Relaxed point defects in Cu2S3 (C2)

Each is one defect in a periodic cell, named by the atoms that it adds and removes. Nearby atoms may have rearranged, and its site needn't be the most stable one. Unless it was free, the lattice is the bulk crystal's, which may come from another functional.

One Cu vacancy (Cu23S36, charge -1), loosely relaxed in r2SCAN+rVV10:
59
Lattice="9.8777 0 -0.8173 -4.2035 6.4966 -7.076 4.2035 6.4966 7.076" pbc="T T T"
S 2.098 5.71 -6.567
Cu -0.804 7.049 -6.533
Cu 6.803 4.875 -5.116
S 4.012 7.792 -5.106
Cu 1.933 7.051 -4.669
S -1.007 5.699 -4.649
S 5.277 6.401 -4.116
S 0.358 4.25 -3.728
S 0.348 8.582 -3.738
S 6.705 3.522 -3.253
Cu 3.761 9.152 -3.27
Cu 3.81 4.85 -3.179
S 6.691 7.862 -3.234
S 1.734 10.036 -2.857
Cu -1.083 2.699 -2.772
S 1.743 5.707 -2.839
Cu -1.128 7.034 -2.781
S 8.492 1.336 -1.748
S 8.545 5.673 -1.693
S 8.508 10.031 -1.729
Cu 6.439 9.21 -1.369
S 3.542 3.526 -1.3
Cu 6.524 4.783 -1.313
S 3.589 7.851 -1.329
Cu 1.439 2.741 -0.972
Cu 1.493 7.098 -0.999
Cu 1.481 11.406 -0.994
S 9.876 8.6 -0.813
S 9.822 12.959 -0.834
S 4.935 2.096 -0.387
S 4.978 6.402 -0.41
S 4.927 10.746 -0.401
S 0.048 4.302 0.075
Cu 8.369 11.381 0.135
Cu 8.402 7.055 0.15
S 6.355 3.42 0.48
S 6.327 7.869 0.493
Cu 3.436 9.202 0.532
Cu 3.527 4.882 0.583
S 1.342 1.386 0.894
S 1.426 5.735 0.85
S 1.377 10.063 0.886
Cu 10.964 2.684 1.964
S 8.128 5.659 2.012
Cu 10.995 7.015 1.955
S 8.148 10.02 2.02
Cu 6.026 4.82 2.286
S 3.161 3.51 2.439
S 3.211 7.855 2.424
Cu 6.078 9.206 2.384
S 9.478 4.223 2.915
S 9.522 8.569 2.93
S 4.577 6.401 3.3
S 10.867 5.7 3.831
Cu 8.016 7.037 3.86
S 5.952 7.856 4.235
Cu 3.068 4.895 4.279
Cu 10.645 7.05 5.739
S 7.772 5.692 5.757

One Cu vacancy (Cu23S36, charge -3), loosely relaxed in r2SCAN+rVV10:
59
Lattice="9.8777 0 -0.8173 -4.2035 6.4966 -7.076 4.2035 6.4966 7.076" pbc="T T T"
Cu -0.864 7.014 -6.557
S 2.139 5.759 -6.543
Cu 6.717 4.965 -5.219
S 4.051 7.86 -5.079
S -1.022 5.728 -4.628
Cu 2.052 7.007 -4.514
S 0.018 3.897 -4.172
S 5.351 6.481 -4.119
S 0.397 8.525 -3.742
S 6.673 3.51 -3.353
S 6.794 7.878 -3.23
Cu 3.776 9.092 -3.168
Cu 3.914 5.085 -2.934
S 1.742 10.017 -2.87
S 1.821 5.822 -2.671
Cu -0.987 6.98 -2.73
S 8.477 1.345 -1.823
S 8.508 5.657 -1.684
S 8.541 10.069 -1.662
Cu 6.495 4.696 -1.417
S 3.54 3.475 -1.348
Cu 6.522 9.137 -1.28
S 3.681 8.06 -1.086
Cu 1.443 2.77 -1.01
Cu 1.511 11.405 -0.99
Cu 1.587 7.173 -0.925
S 9.866 4.258 -0.801
S 4.844 6.326 -0.582
S 5.039 10.847 -0.459
S 4.927 2.043 -0.347
S 0.099 8.576 -0.009
Cu 8.485 7.076 0.179
Cu 8.437 11.401 0.201
S 6.323 3.454 0.454
Cu 3.452 4.85 0.508
S 6.446 7.851 0.572
S 1.35 5.685 0.836
Cu 3.665 9.429 0.829
S 1.319 1.447 0.876
S 1.444 10.088 0.881
Cu 10.973 2.731 1.99
S 8.121 5.634 2.016
Cu 10.872 6.975 1.957
S 8.101 10.171 2.136
Cu 6.022 4.81 2.283
S 3.179 7.497 2.307
Cu 6.096 9.232 2.307
S 3.156 3.497 2.399
S 9.422 8.616 2.882
S 9.461 4.199 2.984
S 4.516 6.259 3.319
Cu 7.914 7.075 3.809
S 10.836 5.711 3.856
Cu 2.911 8.978 4.082
S 5.891 7.957 4.187
Cu 2.989 4.776 4.279
S 7.757 5.763 5.707
Cu 10.649 7.099 5.76
S 14.028 6.498 6.223

One S vacancy (Cu24S35, charge -2), loosely relaxed in r2SCAN+rVV10:
59
Lattice="9.8777 0 -0.8173 -4.2035 6.4966 -7.076 4.2035 6.4966 7.076" pbc="T T T"
S 2.221 5.854 -6.577
Cu -0.687 7.028 -6.537
Cu 6.753 4.942 -5.089
Cu 1.297 6.871 -4.821
S -0.978 5.624 -4.624
S 5.22 6.464 -4.243
S 0.273 8.617 -3.735
S 0.408 4.175 -3.633
S 6.716 3.462 -3.278
S 6.598 7.852 -3.297
Cu 3.93 4.949 -3.144
Cu 3.799 9.204 -3.039
S 1.803 5.752 -2.86
S 1.698 10.052 -2.902
Cu -1.178 7.07 -2.796
Cu -1.034 2.645 -2.611
S 8.488 5.73 -1.774
S 8.479 10.126 -1.713
S 8.603 1.531 -1.426
Cu 6.419 4.834 -1.408
Cu 6.407 9.283 -1.445
S 3.568 3.548 -1.344
S 3.535 7.917 -1.291
S 3.606 12.096 -1.288
Cu 1.498 2.684 -1.034
Cu 1.447 7.115 -1.026
Cu 1.523 11.257 -0.946
S 9.847 8.568 -0.8
S 4.96 2.062 -0.486
S 4.966 6.427 -0.428
S 4.98 10.755 -0.353
S 0.106 4.36 -0.046
S 0.072 12.908 0.008
Cu 8.368 7.014 0.123
Cu 8.474 2.921 0.314
Cu 8.489 11.454 0.253
S 6.329 7.915 0.438
S 6.271 3.513 0.471
Cu 3.51 4.866 0.546
Cu 3.48 9.223 0.59
S 1.472 1.338 0.872
S 1.442 5.766 0.869
S 1.362 10.004 0.952
Cu 11.044 2.641 1.922
S 8.082 5.58 1.982
Cu 11.093 6.911 2.073
S 8.135 10.04 2.055
Cu 5.934 4.926 2.264
S 9.072 3.645 2.359
Cu 6.084 9.197 2.374
S 3.149 3.603 2.462
S 3.246 7.896 2.507
S 9.566 8.519 2.895
S 4.591 6.422 3.351
Cu 8.202 6.883 3.871
S 10.818 5.782 3.958
S 6.077 7.79 4.211
Cu 2.964 4.996 4.323
Cu 10.725 7.132 5.722

One S vacancy (Cu24S35, charge -4), relaxed in r2SCAN+rVV10:
59
Lattice="9.8777 0 -0.8173 -4.2035 6.4966 -7.076 4.2035 6.4966 7.076" pbc="T T T"
Cu -0.538 7 -6.46
S 2.406 6.193 -6.344
Cu 6.784 4.887 -5.108
S -0.986 5.636 -4.632
Cu 1.662 7.139 -4.558
S 5.294 6.425 -4.255
S 0.387 4.209 -3.735
S 0.33 8.62 -3.645
S 6.732 3.404 -3.278
S 6.641 7.83 -3.309
Cu 3.95 4.934 -3.133
S 1.772 5.718 -2.784
Cu -1.135 7.045 -2.776
S 1.746 10.069 -2.84
Cu -1.007 2.656 -2.724
Cu 3.993 9.415 -2.741
S 8.448 5.742 -1.764
S 8.44 10.212 -1.683
S 8.666 1.553 -1.51
Cu 6.385 4.847 -1.473
Cu 6.457 9.227 -1.462
S 3.547 3.502 -1.361
S 3.498 7.6 -1.421
Cu 1.48 2.674 -1.042
Cu 1.413 11.39 -1.008
Cu 1.343 7.131 -0.933
S 9.786 8.604 -0.768
S 4.652 10.451 -0.724
S 5.019 2.004 -0.477
S 4.846 6.291 -0.479
S 0.072 4.334 -0.068
S 0.101 12.965 0.004
Cu 8.277 7.029 0.126
Cu 8.467 2.927 0.265
Cu 8.48 11.554 0.334
S 6.275 3.52 0.435
S 6.293 8.004 0.433
Cu 3.429 4.764 0.549
Cu 3.291 9.057 0.455
S 1.555 1.362 0.88
S 1.383 5.725 0.908
S 1.324 10.021 0.9
Cu 11.033 2.65 1.925
S 8.093 5.57 1.972
S 8.125 10.118 2.032
Cu 11.11 6.894 2.129
Cu 5.966 4.888 2.279
Cu 6.095 9.257 2.299
S 9.037 3.588 2.357
S 3.224 7.849 2.409
S 3.149 3.611 2.5
S 9.564 8.461 2.912
S 4.617 6.426 3.315
Cu 8.162 6.853 3.852
S 10.833 5.737 4.006
S 6.057 7.861 4.141
Cu 3.007 5.027 4.339
S 7.738 5.691 5.821
Cu 10.754 7.091 5.768

One interstitial Cu atom (Cu25S36, charge +1), loosely relaxed in r2SCAN+rVV10:
61
Lattice="9.8777 0 -0.8173 -4.2035 6.4966 -7.076 4.2035 6.4966 7.076" pbc="T T T"
S 2.052 5.703 -6.665
Cu -0.694 7.131 -6.397
Cu 5.498 6.669 -6.141
Cu 6.866 4.817 -5.099
S 3.808 7.942 -5.141
Cu 1.803 7.031 -4.801
S -0.976 5.735 -4.586
S 5.48 6.282 -3.935
S 0.385 4.273 -3.737
S 0.4 8.659 -3.719
S 6.674 3.453 -3.287
S 6.723 7.865 -3.216
Cu 3.906 9.174 -3.2
Cu 3.787 4.769 -3.113
Cu -1.104 2.738 -2.864
S 1.766 5.739 -2.89
S 1.852 10.056 -2.922
Cu -1.003 7.098 -2.675
S 8.414 1.415 -1.8
S 8.489 5.663 -1.719
S 8.508 9.763 -1.738
Cu 6.321 4.937 -1.552
S 3.537 7.869 -1.303
Cu 6.351 9.199 -1.343
S 3.511 3.554 -1.207
Cu 1.458 11.272 -1.065
Cu 1.455 6.986 -1.001
Cu 1.453 2.607 -0.915
S 9.865 8.474 -0.748
S 4.921 2.158 -0.371
S 4.889 6.453 -0.396
S 4.866 10.788 -0.433
S -0.009 4.216 -0.019
Cu 8.249 11.209 0.036
Cu 8.356 2.728 0.11
Cu 8.366 6.952 0.174
S 6.311 3.642 0.387
S 6.3 7.865 0.497
Cu 3.41 9.276 0.537
Cu 3.523 4.907 0.697
S 1.377 5.657 0.894
S 1.354 10.087 0.866
S 1.524 1.548 1.076
Cu 11.043 7.003 1.957
S 8.121 10.051 2.033
Cu 11.118 2.811 2.083
S 8.173 5.702 2.074
Cu 6.079 4.899 2.285
Cu 6.06 9.242 2.346
S 3.205 7.879 2.372
S 3.272 3.697 2.639
S 9.502 8.553 2.893
S 9.561 4.228 2.952
S 4.649 6.506 3.303
S 10.914 5.711 3.842
Cu 8.097 7.026 3.97
S 5.982 7.906 4.216
Cu 3.249 5.035 4.564
Cu 10.492 7.127 5.595
S 13.717 6.162 5.849
S 7.697 5.783 5.855

One interstitial Cu atom (Cu25S36, charge -1), loosely relaxed in r2SCAN+rVV10:
61
Lattice="9.8777 0 -0.8173 -4.2035 6.4966 -7.076 4.2035 6.4966 7.076" pbc="T T T"
Cu -0.821 7.073 -6.575
S 2.097 5.664 -6.542
Cu 6.835 4.857 -5.104
S 3.919 7.793 -5.116
S -1.004 5.727 -4.706
Cu 1.837 7.079 -4.708
S 5.304 6.394 -4.141
S 0.458 4.347 -3.761
S 0.351 8.568 -3.725
S 6.643 7.898 -3.25
Cu 3.738 9.104 -3.26
S 6.677 3.543 -3.233
Cu 3.881 4.863 -3.123
Cu -1.189 7.053 -2.871
S 1.741 10.036 -2.876
S 1.791 5.752 -2.845
Cu -1.033 2.895 -2.611
S 8.534 1.003 -1.778
S 8.439 5.736 -1.783
S 8.519 9.983 -1.744
Cu 6.313 4.958 -1.46
S 9.465 3.879 -1.352
S 3.569 7.881 -1.283
Cu 6.457 9.22 -1.336
S 3.502 3.582 -1.241
Cu 1.492 2.627 -1.014
Cu 1.503 11.284 -0.96
Cu 1.501 6.961 -0.907
S 9.855 12.733 -0.755
S 4.876 2.108 -0.416
S 4.927 6.45 -0.395
S 4.926 10.716 -0.355
Cu 8.199 2.486 -0.004
S 0.03 8.516 -0.009
Cu 8.435 7.019 0.116
Cu 8.347 11.23 0.161
S 6.278 3.535 0.418
S 6.362 7.871 0.499
Cu 3.476 4.955 0.643
Cu 3.471 9.153 0.624
Cu 9.793 4.438 0.797
S 1.35 1.413 0.879
S 1.395 9.966 0.928
S 1.525 5.927 1.083
Cu 11.059 2.657 1.968
S 8.07 5.711 2.009
Cu 11.17 7.109 2.141
S 8.157 10.003 2.083
Cu 6.019 4.836 2.298
S 3.214 3.557 2.449
Cu 6.08 9.202 2.388
S 3.331 8.042 2.652
S 9.573 8.536 2.94
S 9.476 4.153 2.958
S 4.609 6.445 3.336
S 10.892 5.716 3.891
Cu 8.134 7.018 3.93
S 6.064 7.825 4.237
Cu 3.089 4.916 4.298
S 7.77 5.643 5.775
Cu 10.589 7.043 5.799

One interstitial Cu atom (Cu25S36, charge -3), relaxed in r2SCAN+rVV10:
61
Lattice="9.8777 0 -0.8173 -4.2035 6.4966 -7.076 4.2035 6.4966 7.076" pbc="T T T"
Cu -0.996 6.613 -6.696
S 1.954 6.042 -6.482
S 3.932 8.151 -5.222
Cu 6.988 4.712 -4.952
S -0.953 5.679 -4.609
Cu 2.071 7.113 -4.455
S 5.616 6.059 -3.777
S 0.346 8.58 -3.762
S 0.442 4.279 -3.729
S 6.702 7.888 -3.29
Cu 3.738 9.235 -3.289
Cu 3.778 4.785 -3.162
S 6.827 3.217 -3.149
S 1.672 10.095 -2.861
S 1.758 5.751 -2.75
Cu -0.859 2.685 -2.739
Cu -1.047 7.119 -2.728
S 8.529 1.373 -1.719
Cu 6.218 5.143 -1.731
S 8.496 5.833 -1.705
S 8.46 10.087 -1.629
S 3.451 7.723 -1.483
Cu 6.431 9.105 -1.377
S 3.573 11.734 -1.421
S 3.469 3.479 -1.269
Cu 1.335 2.699 -1.079
Cu 1.354 7.179 -0.881
Cu 1.414 11.406 -0.855
S 4.475 1.661 -0.823
S 9.802 12.928 -0.77
S 9.773 8.652 -0.694
S 4.819 6.502 -0.438
S 4.788 10.348 -0.419
S 0.021 4.336 -0.087
Cu 8.134 11.577 0.148
Cu 8.493 3.162 0.262
S 6.351 4.032 0.298
Cu 8.34 7.022 0.258
Cu 6.292 1.845 0.489
Cu 3.243 8.964 0.462
Cu 3.633 4.814 0.587
S 6.337 7.953 0.615
S 1.357 1.32 0.825
S 1.457 5.686 0.866
S 1.347 10.022 0.995
Cu 10.903 2.597 1.874
Cu 11.096 6.964 1.902
S 8.177 10.263 1.961
Cu 6.124 4.943 2.339
S 8.236 5.844 2.252
S 3.151 3.453 2.395
S 3.281 7.828 2.44
Cu 6.224 9.339 2.416
S 9.536 4.233 2.901
S 9.75 8.483 2.918
S 4.641 6.369 3.294
S 11.04 5.599 3.728
Cu 8.22 7.203 4.114
S 6.021 7.868 4.203
Cu 3.223 4.791 4.288
Cu 10.788 6.691 5.593

One interstitial S atom (Cu24S37, charge +2), loosely relaxed in r2SCAN+rVV10:
61
Lattice="9.8777 0 -0.8173 -4.2035 6.4966 -7.076 4.2035 6.4966 7.076" pbc="T T T"
Cu -0.568 6.94 -6.494
Cu 6.75 8.892 -5.213
S 3.807 6.732 -5.098
S 4.474 8.592 -5.144
Cu 6.919 4.627 -4.964
Cu 1.545 6.983 -4.853
S -1.017 5.683 -4.601
S 0.33 4.244 -3.781
S 0.402 8.615 -3.731
S 5.899 6.049 -3.44
Cu 3.596 4.586 -3.165
S 6.903 7.839 -3.229
S 6.614 3.181 -3.108
Cu -1.158 2.727 -2.884
Cu 4.103 9.467 -2.916
S 1.791 10.04 -2.895
S 1.661 5.673 -2.839
Cu -0.846 7.06 -2.593
S 8.583 1.363 -1.763
S 8.527 5.601 -1.711
Cu 6.317 4.98 -1.48
Cu 6.426 9.177 -1.484
S 8.447 10.232 -1.54
S 3.527 7.747 -1.419
S 3.506 3.589 -1.18
Cu 1.452 11.343 -1.065
Cu 1.454 2.759 -1.022
Cu 1.369 7.09 -1.012
S 9.773 8.687 -0.815
S 4.766 10.633 -0.662
S 4.915 2.139 -0.378
S 4.834 6.491 -0.29
Cu 8.226 2.831 -0.135
S 0.048 4.284 0.015
S 0.151 12.953 -0.033
Cu 8.304 7.069 0.061
Cu 8.412 11.714 0.275
S 6.207 3.644 0.406
S 6.246 7.962 0.44
Cu 3.317 9.182 0.391
S 6.121 12.089 0.374
Cu 3.41 4.891 0.728
S 1.524 1.313 0.755
S 1.354 5.793 0.88
S 1.338 10.049 0.916
Cu 11.008 7.076 1.913
S 8.076 5.738 1.961
S 8.183 10.042 1.999
Cu 5.994 4.91 2.33
Cu 6.082 9.248 2.331
S 3.208 7.86 2.37
S 3.124 3.513 2.554
S 9.571 4.517 2.931
S 9.465 8.485 2.874
S 4.549 6.454 3.329
S 10.918 5.853 3.844
Cu 7.947 7.086 3.83
S 5.915 7.932 4.185
Cu 3.135 4.889 4.418
S 7.703 5.753 5.677
Cu 10.694 7.086 5.795

One interstitial S atom (Cu24S37, charge -2), relaxed in r2SCAN+rVV10:
61
Lattice="9.8777 0 -0.8173 -4.2035 6.4966 -7.076 4.2035 6.4966 7.076" pbc="T T T"
Cu -0.852 6.93 -6.653
S 2.062 5.739 -6.612
Cu 6.966 8.891 -5.173
Cu 6.876 4.9 -5.065
S 3.941 7.725 -5.105
S -1.001 5.756 -4.713
Cu 1.866 7.056 -4.729
S 5.289 6.335 -4.078
S 0.506 4.355 -3.921
S 0.394 8.487 -3.682
S 6.787 3.494 -3.267
Cu 3.652 9.018 -3.25
S 6.606 7.872 -3.24
Cu 3.893 4.82 -3.033
S 1.781 5.703 -2.879
S 1.673 10.064 -2.907
Cu -1.189 6.995 -2.808
Cu -0.823 2.878 -2.627
S 8.47 10.05 -1.808
S 8.52 1.154 -1.68
S 8.507 5.802 -1.674
Cu 6.415 4.824 -1.386
Cu 6.41 9.292 -1.449
S 3.563 7.892 -1.29
S 3.562 11.966 -1.337
S 3.601 3.746 -1.051
Cu 1.547 2.871 -1.047
Cu 1.505 7.044 -0.962
Cu 1.468 11.245 -0.97
S 9.862 12.756 -0.827
S 4.685 1.889 -0.706
S -0.369 3.956 -0.726
S 5.083 6.512 -0.434
S 4.917 10.653 -0.371
Cu 8.291 2.685 0.036
S 0.049 8.528 0.017
Cu 8.274 11.251 0.116
Cu 8.586 6.96 0.331
S 6.43 7.925 0.403
S 6.346 3.579 0.522
Cu 3.464 9.137 0.633
S 1.342 1.307 0.72
Cu 3.694 5.109 0.942
S 1.588 5.869 0.896
S 1.365 9.986 0.924
S 9.75 3.949 1.29
Cu 11.04 7.062 1.928
S 8.185 10.111 2.075
Cu 5.978 4.911 2.243
S 3.265 3.293 2.398
S 7.892 6.064 2.372
Cu 6.201 9.064 2.404
S 3.282 8.033 2.636
S 9.644 8.653 2.865
S 8.984 4.393 3.039
S 4.3 6.225 3.084
S 10.91 5.854 3.825
Cu 2.876 4.778 4.132
Cu 8.221 7.416 4.34
S 6.056 7.979 4.335
Cu 10.593 7.024 5.682

One interstitial S atom (Cu24S37, charge -4), relaxed in r2SCAN+rVV10:
61
Lattice="9.8777 0 -0.8173 -4.2035 6.4966 -7.076 4.2035 6.4966 7.076" pbc="T T T"
Cu -0.863 6.776 -6.65
S 2.085 5.76 -6.574
S 3.939 7.813 -5.179
Cu 7.062 8.924 -5.205
Cu 6.932 4.885 -5.063
S -0.938 5.756 -4.666
Cu 1.912 7.105 -4.696
S 5.446 6.453 -4.163
S 0.617 4.348 -3.885
S 0.418 8.571 -3.73
S 6.764 3.477 -3.262
Cu 3.627 8.993 -3.282
S 6.677 7.943 -3.242
S 1.836 5.744 -2.857
S 1.677 10.105 -2.902
Cu 4.065 5.098 -2.833
Cu -1.095 7.09 -2.808
Cu -0.904 2.995 -2.715
S 8.519 10.089 -1.763
S 8.474 5.85 -1.703
S 8.575 1.145 -1.622
S 9.418 3.943 -1.557
Cu 6.445 4.807 -1.409
S 3.572 11.859 -1.356
S 3.471 3.389 -1.264
S 3.524 7.9 -1.31
Cu 6.557 9.17 -1.259
Cu 1.382 2.709 -1.031
Cu 1.391 7.118 -1.038
Cu 1.462 11.265 -0.911
S 4.667 6.135 -0.831
S 4.631 1.724 -0.73
S 9.851 12.726 -0.715
S 4.941 10.554 -0.387
Cu 8.194 2.739 0.05
S 0.051 8.57 0.034
Cu 8.241 11.186 0.196
Cu 8.443 7.028 0.268
S 6.249 3.687 0.515
Cu 3.363 4.863 0.542
S 6.427 7.988 0.622
Cu 3.58 9.048 0.652
S 1.393 1.26 0.765
S 1.466 5.927 0.862
S 1.459 9.958 0.953
S 9.767 3.915 1.295
Cu 11.102 7.032 1.969
S 3.266 3.501 2.346
Cu 5.917 5.008 2.257
S 7.911 6.045 2.296
S 8.248 10.287 2.26
Cu 6.299 9.189 2.49
S 3.296 8.028 2.662
S 9.615 8.668 2.85
S 8.989 4.354 3.035
S 4.496 6.395 3.329
S 10.929 5.873 3.846
Cu 2.918 4.844 4.146
Cu 8.227 7.294 4.251
S 6.006 7.886 4.291
Cu 10.666 7.021 5.725

Cu in place of one S atom (Cu25S35, charge +1), loosely relaxed in r2SCAN+rVV10:
60
Lattice="9.8777 0 -0.8173 -4.2035 6.4966 -7.076 4.2035 6.4966 7.076" pbc="T T T"
Cu 5.196 6.847 -6.905
S 2.133 5.759 -6.675
Cu -0.661 7.097 -6.354
Cu 6.563 5.025 -5.336
S 3.854 7.848 -5.042
Cu 1.756 7.014 -4.806
S -1.061 5.663 -4.627
S 5.235 6.433 -4.114
S 0.316 8.591 -3.788
S 0.328 4.233 -3.711
S 6.695 3.636 -3.403
S 6.676 7.905 -3.321
Cu 3.794 4.864 -3.078
Cu 3.931 9.259 -3.094
S 1.794 10.012 -3.033
S 1.699 5.735 -2.91
Cu -1.131 7.033 -2.768
Cu -1.06 2.733 -2.585
S 8.466 1.274 -1.681
S 8.5 5.689 -1.707
S 8.552 10.04 -1.734
Cu 6.386 4.852 -1.498
Cu 6.45 9.228 -1.447
S 3.556 7.903 -1.267
S 3.498 3.555 -1.232
S 3.589 12.208 -1.181
Cu 1.394 2.617 -1.001
Cu 1.482 7 -1.012
Cu 1.863 10.851 -1.04
S 9.862 4.215 -0.825
S 9.851 8.548 -0.817
S 4.904 2.134 -0.422
S 4.929 6.433 -0.425
S 4.978 10.788 -0.357
Cu 8.358 2.725 0.108
Cu 8.392 7.013 0.161
Cu 8.194 11.039 0.208
S 6.302 3.593 0.409
S 6.312 7.879 0.421
Cu 3.477 4.903 0.635
Cu 3.451 9.174 0.661
S 1.458 1.405 0.916
S 1.374 5.723 0.874
S 1.331 10.021 0.904
Cu 11.023 2.747 1.879
Cu 11.049 7.01 1.955
S 8.157 5.73 2.069
Cu 6.048 4.934 2.248
S 8.097 10.006 2.161
Cu 6.006 9.173 2.3
S 3.205 3.654 2.541
S 3.23 7.88 2.557
S 9.523 4.231 2.895
S 9.557 8.595 2.967
S 4.627 6.432 3.389
S 10.892 5.714 3.829
Cu 8.093 6.979 4.023
S 5.999 7.874 4.214
Cu 3.163 4.997 4.433
Cu 10.517 7.15 5.535

Cu in place of one S atom (Cu25S35, charge -1), loosely relaxed in r2SCAN+rVV10:
60
Lattice="9.8777 0 -0.8173 -4.2035 6.4966 -7.076 4.2035 6.4966 7.076" pbc="T T T"
S 2.114 5.754 -6.674
Cu -0.604 7.162 -6.371
Cu 6.598 5.102 -5.383
S 3.881 7.852 -5.078
Cu 1.787 6.992 -4.777
S -1.029 5.691 -4.661
S 5.195 6.44 -4.162
S 0.315 8.624 -3.791
S 0.292 4.198 -3.668
S 6.668 3.663 -3.408
S 6.669 7.879 -3.27
Cu 3.898 9.217 -3.196
Cu 3.772 4.905 -3.142
S 1.811 10 -2.958
S 1.691 5.74 -2.868
Cu -1.184 2.654 -2.753
Cu -1.144 7.046 -2.807
S 8.436 1.244 -1.763
S 8.5 5.672 -1.735
S 8.531 10.018 -1.742
Cu 6.406 4.867 -1.458
Cu 6.439 9.218 -1.39
S 3.515 3.558 -1.264
S 3.56 7.878 -1.295
Cu 1.493 7.029 -0.96
Cu 1.673 11.066 -1.036
Cu 1.458 2.622 -0.876
S 9.872 4.179 -0.812
S 9.858 8.522 -0.814
Cu 9.883 12.81 -0.8
S 4.937 2.165 -0.411
S 4.922 6.422 -0.409
S 4.939 10.795 -0.398
Cu 8.429 2.627 0.058
Cu 8.348 7.005 0.104
Cu 8.176 11.035 0.181
S 6.368 3.572 0.432
S 6.309 7.886 0.479
Cu 3.45 4.896 0.608
Cu 3.396 9.242 0.57
S 1.453 1.263 0.946
S 1.367 5.709 0.897
S 1.319 10.08 0.896
Cu 11.057 2.666 1.926
S 8.189 5.724 2.046
Cu 11.067 7.019 1.988
S 8.062 9.999 2.127
Cu 6.107 4.903 2.306
S 3.228 7.865 2.449
Cu 5.982 9.204 2.38
S 3.21 3.672 2.565
S 9.563 4.196 2.864
S 9.547 8.614 2.962
S 4.678 6.425 3.378
S 10.907 5.706 3.843
Cu 8.103 6.995 3.957
S 6.008 7.863 4.255
Cu 3.293 5.111 4.621
Cu 10.488 7.163 5.555
S 7.761 5.735 5.845

Cu in place of one S atom (Cu25S35, charge -3), loosely relaxed in r2SCAN+rVV10:
60
Lattice="9.8777 0 -0.8173 -4.2035 6.4966 -7.076 4.2035 6.4966 7.076" pbc="T T T"
S -4.073 6.48 -7.054
Cu -0.607 7.044 -6.495
S 2.597 6.423 -6.292
Cu 4.041 7.741 -5.203
Cu 6.843 4.861 -5.106
Cu 6.957 9.018 -5.034
S -0.954 5.692 -4.632
Cu 1.552 7.164 -4.533
S 5.408 6.373 -4.096
S 0.415 4.225 -3.725
S 0.307 8.703 -3.604
S 6.741 3.397 -3.284
Cu 3.955 4.903 -3.12
S 6.731 7.851 -3.114
Cu 3.757 9.171 -3.006
S 1.778 5.699 -2.795
Cu -1.092 7.08 -2.769
S 1.729 10.153 -2.808
Cu -0.999 2.666 -2.747
S 8.49 5.72 -1.767
S 8.408 10.258 -1.709
S 8.64 1.484 -1.61
Cu 6.388 4.857 -1.483
S 3.456 7.717 -1.359
Cu 6.383 9.373 -1.408
S 3.535 3.534 -1.335
S 3.585 12.13 -1.216
Cu 1.469 2.68 -1.103
Cu 1.322 7.068 -0.948
Cu 1.468 11.371 -0.925
S 9.799 8.582 -0.765
S 4.961 2.053 -0.487
S 4.884 6.403 -0.475
S 4.764 10.567 -0.401
S 0.063 4.298 -0.083
Cu 8.396 2.945 0.095
Cu 8.314 7.028 0.144
Cu 8.43 11.463 0.251
S 6.224 3.573 0.428
S 6.314 7.977 0.437
Cu 3.439 4.86 0.533
Cu 3.328 9.108 0.519
S 1.538 1.41 0.864
S 1.37 5.696 0.927
S 1.328 9.992 0.92
S 8.061 5.545 1.892
S 8.131 10.109 2.052
Cu 11.115 6.863 2.154
S 9.056 3.348 2.281
Cu 5.952 4.932 2.289
Cu 6.1 9.233 2.318
S 3.207 7.843 2.418
S 3.178 3.616 2.478
S 9.54 8.484 2.901
S 4.582 6.435 3.344
Cu 8.163 6.709 3.808
S 10.716 5.721 4.011
S 6.083 7.81 4.142
Cu 2.877 5.034 4.278
Cu 10.681 7.12 5.73

Cu in place of one S atom (Cu25S35, charge -4, atomic moments summing to 0.8 μB), loosely relaxed in r2SCAN+rVV10:
60
Lattice="9.8777 0 -0.8173 -4.2035 6.4966 -7.076 4.2035 6.4966 7.076" pbc="T T T"
S -4.061 6.474 -7.044
Cu -0.567 7.034 -6.513
S 2.548 6.344 -6.288
Cu 4.049 7.594 -5.207
Cu 6.897 4.792 -5.074
Cu 7.044 8.876 -4.981
S -0.931 5.669 -4.656
Cu 1.587 7.162 -4.508
S 5.443 6.262 -4.064
S 0.418 4.212 -3.748
S 0.355 8.729 -3.602
S 6.758 3.375 -3.23
Cu 3.947 4.854 -3.091
S 6.748 7.73 -3.059
Cu 3.789 9.134 -2.988
S 1.78 5.684 -2.774
Cu -1.062 7.086 -2.829
S 1.775 10.181 -2.845
Cu -0.998 2.671 -2.747
S 8.465 5.785 -1.777
S 8.397 10.323 -1.769
S 8.636 1.492 -1.591
Cu 6.393 4.876 -1.455
Cu 6.39 9.414 -1.504
S 3.417 7.682 -1.356
S 3.542 3.515 -1.3
Cu 1.443 2.738 -1.046
Cu 1.443 11.362 -0.951
Cu 1.291 7.048 -0.936
S 9.79 8.569 -0.774
S 4.988 2.055 -0.461
S 4.845 6.409 -0.45
S 4.7 10.553 -0.544
S 0.056 4.296 -0.028
Cu 8.391 2.925 0.14
Cu 8.247 7.168 0.081
Cu 8.422 11.441 0.234
S 6.228 8.099 0.37
S 6.26 3.622 0.469
Cu 3.296 9.132 0.488
Cu 3.44 4.847 0.561
S 1.571 1.374 0.859
S 1.365 5.678 0.945
S 1.304 10.003 0.91
S 8.057 5.805 1.85
S 8.146 10.098 2.053
Cu 11.108 6.853 2.174
S 9.128 3.11 2.273
Cu 6.027 5.015 2.274
Cu 6.12 9.219 2.319
S 3.186 7.855 2.402
S 3.174 3.613 2.497
S 9.544 8.464 2.945
S 4.574 6.466 3.336
Cu 8.086 6.842 3.816
S 10.701 5.697 4.017
Cu 2.876 5.107 4.238
S 6.025 7.883 4.187
Cu 10.691 7.116 5.734
S 7.748 5.683 5.817
